Relaxed crystal structures

Fe6Ga2N (P4/mmm), relaxed in r2SCAN:
{"group": "P4/mmm", "cell": {"a": 3.831, "c": 7.089}, "sites": [["Fe", "2e", 0, 0.5, 0.5], ["Fe", "2f", 0, 0.5, 0], ["Fe", "2g", 0, 0, 0.2762], ["Ga", "2h", 0.5, 0.5, 0.2603], ["N", "1a", 0, 0, 0]]}

Ti4Mn3Pt (Im-3m), relaxed in r2SCAN:
{"group": "Im-3m", "cell": {"a": 6.176}, "sites": [["Pt", "2a", 0, 0, 0], ["Mn", "6b", 0, 0.5, 0.5], ["Ti", "8c", 0.25, 0.25, 0.25]]}
